Relaxed structures: R-3m Bi2Se3(0001) on Pnma K2SO4(100)

7 cells of Bi2Se3(0001) on 2 of K2SO4(100), with [5-4-10] along [010]; the film is strained by +4.4% and +3.5% in the plane and −4.2% along its normal. The learned potential PET-MAD placed the film on the substrate, for up to three pairs of terminations. DFT then relaxed up to 6 Å on each side of the interface, with the rest of the substrate held and the rest of the film rigid, and the same atoms of each slab alone.

The interface (42 Bi, 40 K, 80 O, 20 S and 63 Se atoms), relaxed in r2SCAN+rVV10:
245
Lattice="-11.3523 0 0 -5.6761 -9.9218 0 0 0 60.48" pbc="T T F"
K -12.78 -6.885 7.024
K -7.103 -6.885 7.024
O -12.761 -4.229 7.375
O -7.085 -4.229 7.375
O -14.406 -8.362 8.379
O -11.159 -8.374 8.368
O -8.73 -8.362 8.379
O -5.483 -8.374 8.368
K -7.096 -1.112 8.391
K -1.419 -1.112 8.391
O -9.935 -0.546 8.477
O -4.259 -0.546 8.477
S -15.619 -9.052 8.901
S -9.943 -9.052 8.901
S -12.771 -4.235 8.853
S -7.095 -4.235 8.853
O -12.773 -5.653 9.339
O -7.097 -5.653 9.339
O -11.568 -3.556 9.391
O -8.304 -3.558 9.377
O -5.892 -3.556 9.391
O -2.628 -3.558 9.377
K -9.934 -5.782 9.678
K -4.258 -5.782 9.678
O -15.625 -8.95 10.384
O -9.949 -8.95 10.384
K -12.772 -7.966 10.664
K -7.096 -7.966 10.664
K -9.931 -1.959 10.789
K -4.255 -1.959 10.789
O -7.096 -0.831 11.041
O -1.42 -0.831 11.041
K -12.771 -4.06 12.046
K -7.095 -4.06 12.046
O -14.402 -6.447 12.248
O -11.146 -6.438 12.249
O -8.726 -6.447 12.248
O -5.47 -6.438 12.249
O -9.93 -4.353 12.274
O -4.254 -4.353 12.274
S -7.095 -0.796 12.519
S -1.419 -0.796 12.519
S -9.933 -5.756 12.77
S -4.257 -5.756 12.77
O -12.771 -9.316 13.011
O -7.095 -9.316 13.011
O -11.563 -1.477 13.039
O -8.303 -1.477 13.039
O -5.887 -1.477 13.039
O -2.627 -1.477 13.039
K -15.609 -9.027 13.237
K -9.933 -9.027 13.237
O -9.933 -5.793 14.243
O -4.257 -5.793 14.243
K -12.771 -6.963 14.399
K -7.095 -6.963 14.399
K -9.933 -2.959 14.579
K -4.257 -2.959 14.579
O -12.771 -4.128 14.735
O -7.095 -4.128 14.735
K -7.095 -0.895 15.741
K -1.419 -0.895 15.741
O -14.401 -8.445 15.939
O -11.141 -8.445 15.939
O -8.725 -8.445 15.939
O -5.465 -8.445 15.939
O -9.933 -0.606 15.968
O -4.257 -0.606 15.968
S -12.771 -4.166 16.208
S -7.095 -4.166 16.208
S -15.609 -9.127 16.458
S -9.933 -9.127 16.458
O -12.771 -5.567 16.698
O -7.095 -5.567 16.698
O -11.563 -3.484 16.727
O -8.303 -3.484 16.727
O -5.887 -3.484 16.727
O -2.627 -3.484 16.727
K -9.933 -5.856 16.925
K -4.257 -5.856 16.925
O -15.609 -9.089 17.931
O -9.933 -9.089 17.931
K -12.771 -7.92 18.087
K -7.095 -7.92 18.087
K -9.933 -2.002 18.266
K -4.257 -2.002 18.266
O -7.095 -0.832 18.423
O -1.419 -0.832 18.423
K -12.771 -4.066 19.429
K -7.095 -4.066 19.429
O -14.401 -6.438 19.627
O -11.141 -6.438 19.627
O -8.725 -6.438 19.627
O -5.465 -6.438 19.627
O -9.933 -4.355 19.655
O -4.257 -4.355 19.655
S -7.097 -0.796 19.897
S -1.416 -0.796 19.897
S -9.933 -5.757 20.147
S -4.257 -5.757 20.147
O -12.786 -9.315 20.393
O -7.089 -9.314 20.392
O -11.556 -1.481 20.416
O -8.304 -1.49 20.416
O -5.882 -1.473 20.418
O -2.626 -1.48 20.418
K -15.612 -9.023 20.633
K -9.935 -9.016 20.602
O -9.932 -5.79 21.626
O -4.252 -5.796 21.626
K -12.791 -6.915 21.883
K -7.094 -6.933 21.87
K -9.931 -2.996 21.98
K -4.236 -2.998 21.98
O -7.041 -4.062 22.208
O -12.748 -4.019 22.247
K -7.103 -0.797 22.998
K -1.416 -0.804 23.02
O -11.142 -8.492 23.227
O -8.73 -8.506 23.26
O -5.461 -8.478 23.328
O -4.273 -0.671 23.295
O -9.928 -0.649 23.302
O -14.4 -8.477 23.393
S -12.746 -4.087 23.732
S -7.06 -4.117 23.691
S -9.947 -9.173 23.774
S -15.62 -9.177 23.856
O -12.809 -5.492 24.186
O -7.134 -5.515 24.163
O -11.498 -3.452 24.241
O -5.818 -3.481 24.215
O -8.241 -3.355 24.182
O -2.572 -3.335 24.245
K -9.948 -6.036 24.268
K -4.262 -6.006 24.276
O -15.663 -9.246 25.333
O -9.968 -9.161 25.251
K -9.852 -1.999 25.545
K -4.277 -1.974 25.558
Se -13.93 -8.475 28.112
Se -6.642 -7.04 28.102
Se -10.691 -5.615 28.143
Se -9.901 -9.906 28.25
Se -3.429 -4.205 28.17
Se -7.474 -2.772 28.164
Se -11.584 -1.381 28.243
Bi -16.376 -8.911 29.577
Bi -9.058 -7.49 29.614
Bi -13.128 -6.156 29.599
Bi -5.845 -4.713 29.596
Bi -6.686 -0.427 29.645
Bi -9.929 -3.276 29.674
Bi -2.663 -1.852 29.722
Se -7.473 -9.401 31.501
Se -11.535 -7.97 31.488
Se -4.231 -6.575 31.475
Se -8.298 -5.178 31.496
Se -12.323 -3.774 31.519
Se -5.066 -2.347 31.524
Se -9.119 -0.91 31.51
Bi -9.924 -9.898 33.369
Bi -13.979 -8.48 33.369
Bi -6.681 -7.063 33.369
Bi -10.735 -5.646 33.369
Bi -3.437 -4.228 33.369
Bi -7.492 -2.811 33.369
Bi -11.546 -1.393 33.369
Se -16.415 -8.952 34.844
Se -9.117 -7.535 34.844
Se -13.171 -6.117 34.844
Se -5.873 -4.7 34.844
Se -9.928 -3.282 34.844
Se -2.63 -1.865 34.844
Se -6.684 -0.448 34.844
Se -7.482 -9.422 37.489
Se -11.536 -8.004 37.489
Se -4.239 -6.587 37.489
Se -8.293 -5.17 37.489
Se -12.347 -3.752 37.489
Se -5.049 -2.335 37.489
Se -9.104 -0.917 37.489
Bi -9.917 -9.898 38.962
Bi -13.971 -8.481 38.962
Bi -6.673 -7.064 38.962
Bi -10.728 -5.646 38.962
Bi -3.43 -4.229 38.962
Bi -7.484 -2.811 38.962
Bi -11.539 -1.394 38.962
Se -16.408 -8.95 40.827
Se -9.11 -7.533 40.827
Se -13.164 -6.115 40.827
Se -5.867 -4.698 40.827
Se -9.921 -3.281 40.827
Se -2.623 -1.863 40.827
Se -6.677 -0.446 40.827
Bi -7.492 -9.425 42.694
Bi -11.546 -8.008 42.694
Bi -4.248 -6.591 42.694
Bi -8.302 -5.173 42.694
Bi -12.357 -3.756 42.694
Bi -5.059 -2.338 42.694
Bi -9.113 -0.921 42.694
Se -9.928 -9.897 44.168
Se -13.982 -8.48 44.168
Se -6.684 -7.062 44.168
Se -10.739 -5.645 44.168
Se -3.441 -4.227 44.168
Se -7.495 -2.81 44.168
Se -11.549 -1.393 44.168
Se -16.402 -8.949 46.813
Se -9.104 -7.532 46.813
Se -13.158 -6.114 46.813
Se -5.86 -4.697 46.813
Se -9.915 -3.28 46.813
Se -2.617 -1.862 46.813
Se -6.671 -0.445 46.813
Bi -7.484 -9.426 48.287
Bi -11.539 -8.009 48.287
Bi -4.241 -6.591 48.287
Bi -8.295 -5.174 48.287
Bi -12.35 -3.756 48.287
Bi -5.052 -2.339 48.287
Bi -9.106 -0.922 48.287
Se -9.925 -9.902 50.129
Se -13.979 -8.485 50.129
Se -6.681 -7.067 50.129
Se -10.736 -5.65 50.129
Se -3.438 -4.233 50.129
Se -7.492 -2.815 50.129
Se -11.547 -1.398 50.129
Bi -16.423 -8.963 52.008
Bi -9.125 -7.546 52.008
Bi -13.18 -6.128 52.008
Bi -5.882 -4.711 52.008
Bi -9.936 -3.294 52.008
Bi -2.638 -1.876 52.008
Bi -6.693 -0.459 52.008
Se -7.506 -9.437 53.455
Se -11.561 -8.02 53.455
Se -4.263 -6.602 53.455
Se -8.317 -5.185 53.455
Se -12.371 -3.767 53.455
Se -5.074 -2.35 53.455
Se -9.128 -0.933 53.455

The strained slab of R-3m Bi2Se3(0001) alone (42 Bi and 63 Se atoms), relaxed in r2SCAN+rVV10:
105
Lattice="-11.3523 0 0 -5.6761 -9.9218 0 0 0 38.4" pbc="T T F"
Se -9.893 -9.896 6.548
Se -13.947 -8.479 6.548
Se -6.649 -7.062 6.548
Se -10.704 -5.644 6.548
Se -3.406 -4.227 6.548
Se -7.46 -2.809 6.548
Se -11.514 -1.392 6.548
Bi -16.385 -8.955 8.009
Bi -9.087 -7.538 8.009
Bi -13.142 -6.12 8.009
Bi -5.844 -4.703 8.009
Bi -9.898 -3.286 8.009
Bi -2.6 -1.868 8.009
Bi -6.654 -0.451 8.009
Se -7.471 -9.431 9.878
Se -11.526 -8.014 9.878
Se -4.228 -6.596 9.878
Se -8.282 -5.179 9.878
Se -12.337 -3.761 9.878
Se -5.039 -2.344 9.878
Se -9.093 -0.927 9.878
Bi -9.915 -9.913 11.742
Bi -13.969 -8.495 11.742
Bi -6.671 -7.078 11.742
Bi -10.725 -5.661 11.742
Bi -3.428 -4.243 11.742
Bi -7.482 -2.826 11.742
Bi -11.536 -1.408 11.742
Se -16.405 -8.967 13.216
Se -9.107 -7.549 13.216
Se -13.162 -6.132 13.216
Se -5.864 -4.715 13.216
Se -9.918 -3.297 13.216
Se -2.62 -1.88 13.216
Se -6.675 -0.462 13.216
Se -7.473 -9.437 15.861
Se -11.527 -8.019 15.861
Se -4.229 -6.602 15.861
Se -8.283 -5.184 15.861
Se -12.338 -3.767 15.861
Se -5.04 -2.35 15.861
Se -9.094 -0.932 15.861
Bi -9.907 -9.913 17.334
Bi -13.962 -8.496 17.334
Bi -6.664 -7.079 17.334
Bi -10.718 -5.661 17.334
Bi -3.42 -4.244 17.334
Bi -7.475 -2.826 17.334
Bi -11.529 -1.409 17.334
Se -16.398 -8.965 19.199
Se -9.1 -7.548 19.199
Se -13.155 -6.13 19.199
Se -5.857 -4.713 19.199
Se -9.911 -3.296 19.199
Se -2.613 -1.878 19.199
Se -6.668 -0.461 19.199
Bi -7.482 -9.44 21.067
Bi -11.536 -8.023 21.067
Bi -4.238 -6.605 21.067
Bi -8.293 -5.188 21.067
Bi -12.347 -3.771 21.067
Bi -5.049 -2.353 21.067
Bi -9.104 -0.936 21.067
Se -9.918 -9.912 22.541
Se -13.973 -8.495 22.541
Se -6.675 -7.077 22.541
Se -10.729 -5.66 22.541
Se -3.431 -4.242 22.541
Se -7.485 -2.825 22.541
Se -11.54 -1.407 22.541
Se -16.392 -8.964 25.186
Se -9.094 -7.547 25.186
Se -13.149 -6.129 25.186
Se -5.851 -4.712 25.186
Se -9.905 -3.295 25.186
Se -2.607 -1.877 25.186
Se -6.662 -0.46 25.186
Bi -7.475 -9.441 26.659
Bi -11.529 -8.024 26.659
Bi -4.231 -6.606 26.659
Bi -8.286 -5.189 26.659
Bi -12.34 -3.771 26.659
Bi -5.042 -2.354 26.659
Bi -9.096 -0.936 26.659
Se -9.915 -9.917 28.502
Se -13.97 -8.5 28.502
Se -6.672 -7.082 28.502
Se -10.726 -5.665 28.502
Se -3.428 -4.248 28.502
Se -7.483 -2.83 28.502
Se -11.537 -1.413 28.502
Bi -16.414 -8.978 30.381
Bi -9.116 -7.561 30.381
Bi -13.17 -6.143 30.381
Bi -5.872 -4.726 30.381
Bi -9.926 -3.309 30.381
Bi -2.629 -1.891 30.381
Bi -6.683 -0.474 30.381
Se -7.497 -9.452 31.827
Se -11.551 -8.034 31.827
Se -4.253 -6.617 31.827
Se -8.307 -5.2 31.827
Se -12.362 -3.782 31.827
Se -5.064 -2.365 31.827
Se -9.118 -0.948 31.827

The interface (42 Bi, 40 K, 80 O, 20 S and 63 Se atoms), relaxed in r2SCAN+rVV10:
245
Lattice="-11.3523 0 0 -5.6761 -9.9218 0 0 0 60.48" pbc="T T F"
O -12.779 -3.393 7.435
O -7.103 -3.393 7.435
K -9.936 -3.015 7.419
K -4.26 -3.015 7.419
K -7.098 -0.738 8.463
K -1.422 -0.738 8.463
O -14.399 -8.509 8.636
O -11.147 -8.503 8.627
O -8.723 -8.509 8.636
O -5.471 -8.503 8.627
O -12.776 -5.554 8.62
O -7.1 -5.554 8.62
O -9.94 -0.689 8.596
O -4.264 -0.689 8.596
S -12.775 -4.091 8.759
S -7.099 -4.091 8.759
S -15.615 -9.197 9.11
S -9.939 -9.197 9.11
K -9.932 -6.033 9.53
K -4.256 -6.033 9.53
O -11.553 -3.663 9.5
O -8.316 -3.66 9.506
O -5.877 -3.663 9.5
O -2.64 -3.66 9.506
O -15.622 -9.219 10.598
O -9.945 -9.219 10.598
K -12.769 -7.918 10.68
K -7.093 -7.918 10.68
K -9.933 -2.017 10.96
K -4.257 -2.017 10.96
O -7.097 -0.845 11.079
O -1.42 -0.845 11.079
K -12.77 -4.028 12.098
K -7.094 -4.028 12.098
O -14.401 -6.441 12.273
O -11.146 -6.434 12.274
O -8.725 -6.441 12.273
O -5.47 -6.434 12.274
O -9.93 -4.35 12.326
O -4.253 -4.35 12.326
S -7.095 -0.794 12.553
S -1.419 -0.794 12.553
S -9.933 -5.756 12.806
S -4.257 -5.756 12.806
O -12.771 -9.316 13.046
O -7.095 -9.316 13.046
O -11.563 -1.477 13.075
O -8.303 -1.477 13.075
O -5.887 -1.477 13.075
O -2.627 -1.477 13.075
K -15.609 -9.027 13.273
K -9.933 -9.027 13.273
O -9.933 -5.793 14.279
O -4.257 -5.793 14.279
K -12.771 -6.963 14.435
K -7.095 -6.963 14.435
K -9.933 -2.959 14.615
K -4.257 -2.959 14.615
O -12.771 -4.128 14.771
O -7.095 -4.128 14.771
K -7.095 -0.895 15.777
K -1.419 -0.895 15.777
O -14.401 -8.445 15.975
O -11.141 -8.445 15.975
O -8.725 -8.445 15.975
O -5.465 -8.445 15.975
O -9.933 -0.606 16.003
O -4.257 -0.606 16.003
S -12.771 -4.166 16.244
S -7.095 -4.166 16.244
S -15.609 -9.127 16.494
S -9.933 -9.127 16.494
O -12.771 -5.567 16.734
O -7.095 -5.567 16.734
O -11.563 -3.484 16.763
O -8.303 -3.484 16.763
O -5.887 -3.484 16.763
O -2.627 -3.484 16.763
K -9.933 -5.856 16.96
K -4.257 -5.856 16.96
O -15.609 -9.089 17.967
O -9.933 -9.089 17.967
K -12.771 -7.92 18.123
K -7.095 -7.92 18.123
K -9.933 -2.002 18.302
K -4.257 -2.002 18.302
O -7.095 -0.832 18.458
O -1.419 -0.832 18.458
K -12.771 -4.066 19.465
K -7.095 -4.066 19.465
O -14.401 -6.438 19.662
O -11.141 -6.438 19.662
O -8.725 -6.438 19.662
O -5.465 -6.438 19.662
O -9.933 -4.355 19.691
O -4.257 -4.355 19.691
S -7.095 -0.779 19.937
S -1.417 -0.779 19.937
S -9.933 -5.755 20.185
S -4.257 -5.754 20.186
O -12.766 -9.291 20.396
O -7.093 -9.292 20.4
O -11.556 -1.458 20.47
O -8.309 -1.455 20.47
O -5.888 -1.466 20.469
O -2.625 -1.463 20.47
K -15.61 -8.993 20.613
K -9.933 -9.006 20.601
O -9.934 -5.799 21.661
O -4.258 -5.8 21.663
K -12.779 -6.973 21.764
K -7.085 -6.967 21.77
K -9.925 -2.964 22.081
K -4.248 -2.966 22.081
O -12.77 -4.191 22.177
O -7.12 -4.198 22.184
O -14.38 -8.715 23.114
O -11.158 -8.657 23.134
O -8.721 -8.639 23.152
O -5.468 -8.644 23.183
K -7.1 -1.102 23.165
K -1.398 -1.091 23.164
S -12.755 -4.239 23.665
S -7.111 -4.234 23.673
S -9.941 -9.176 23.822
O -4.252 -0.724 23.75
S -15.59 -9.086 23.904
O -12.758 -5.673 24.113
O -7.097 -5.666 24.132
O -9.954 -0.625 24.08
O -11.53 -3.581 24.161
O -8.33 -3.577 24.183
O -5.899 -3.553 24.167
O -2.607 -3.562 24.185
K -9.937 -5.781 24.3
K -4.252 -5.693 24.347
O -9.956 -8.68 25.225
O -15.526 -8.36 25.205
K -12.755 -8.01 25.196
K -7.151 -7.98 25.197
Se -10.395 -3.134 27.732
Se -3.085 -1.669 27.741
Se -13.683 -5.958 27.811
Se -6.358 -4.57 27.759
Se -7.167 -0.286 27.803
Se -5.592 -8.816 27.914
Se -9.582 -7.295 27.869
Bi -12.83 -3.559 29.189
Bi -5.507 -2.195 29.21
Bi -7.984 -9.287 29.321
Bi -12.069 -7.84 29.336
Bi -4.779 -6.402 29.295
Bi -8.8 -4.998 29.27
Bi -9.576 -0.833 29.255
Se -10.474 -9.758 31.145
Se -14.461 -8.324 31.135
Se -11.247 -5.483 31.134
Se -3.946 -4.053 31.116
Se -7.971 -2.601 31.142
Se -12.054 -1.251 31.126
Se -7.18 -6.892 31.159
Bi -5.573 -8.798 33.005
Bi -9.627 -7.381 33.005
Bi -13.682 -5.963 33.005
Bi -6.384 -4.546 33.005
Bi -10.438 -3.128 33.005
Bi -3.14 -1.711 33.005
Bi -7.195 -0.294 33.005
Se -8.009 -9.27 34.479
Se -12.064 -7.852 34.479
Se -4.766 -6.435 34.479
Se -8.82 -5.017 34.479
Se -12.875 -3.6 34.479
Se -5.577 -2.183 34.479
Se -9.631 -0.765 34.479
Se -10.429 -9.739 37.124
Se -14.483 -8.322 37.124
Se -7.185 -6.904 37.124
Se -11.24 -5.487 37.124
Se -3.942 -4.07 37.124
Se -7.996 -2.652 37.124
Se -12.051 -1.235 37.124
Bi -5.566 -8.799 38.598
Bi -9.62 -7.381 38.598
Bi -13.675 -5.964 38.598
Bi -6.377 -4.546 38.598
Bi -10.431 -3.129 38.598
Bi -3.133 -1.712 38.598
Bi -7.188 -0.294 38.598
Se -8.002 -9.268 40.462
Se -12.057 -7.85 40.462
Se -4.759 -6.433 40.462
Se -8.813 -5.016 40.462
Se -12.868 -3.598 40.462
Se -5.57 -2.181 40.462
Se -9.624 -0.763 40.462
Bi -10.438 -9.743 42.33
Bi -14.493 -8.326 42.33
Bi -7.195 -6.908 42.33
Bi -11.249 -5.491 42.33
Bi -3.951 -4.073 42.33
Bi -8.006 -2.656 42.33
Bi -0.708 -1.239 42.33
Se -5.577 -8.797 43.804
Se -9.631 -7.38 43.804
Se -13.685 -5.962 43.804
Se -6.388 -4.545 43.804
Se -10.442 -3.127 43.804
Se -3.144 -1.71 43.804
Se -7.198 -0.293 43.804
Se -7.996 -9.267 46.449
Se -12.051 -7.849 46.449
Se -4.753 -6.432 46.449
Se -8.807 -5.015 46.449
Se -12.861 -3.597 46.449
Se -5.564 -2.18 46.449
Se -9.618 -0.762 46.449
Bi -10.431 -9.743 47.922
Bi -14.486 -8.326 47.922
Bi -7.188 -6.909 47.922
Bi -11.242 -5.491 47.922
Bi -3.944 -4.074 47.922
Bi -7.998 -2.656 47.922
Bi -12.053 -1.239 47.922
Se -5.574 -8.802 49.765
Se -9.628 -7.385 49.765
Se -13.683 -5.968 49.765
Se -6.385 -4.55 49.765
Se -10.439 -3.133 49.765
Se -3.141 -1.715 49.765
Se -7.196 -0.298 49.765
Bi -8.018 -9.281 51.644
Bi -12.072 -7.863 51.644
Bi -4.774 -6.446 51.644
Bi -8.829 -5.029 51.644
Bi -12.883 -3.611 51.644
Bi -5.585 -2.194 51.644
Bi -9.639 -0.776 51.644
Se -10.453 -9.755 53.09
Se -14.507 -8.337 53.09
Se -7.21 -6.92 53.09
Se -11.264 -5.502 53.09
Se -3.966 -4.085 53.09
Se -8.02 -2.668 53.09
Se -0.723 -1.25 53.09
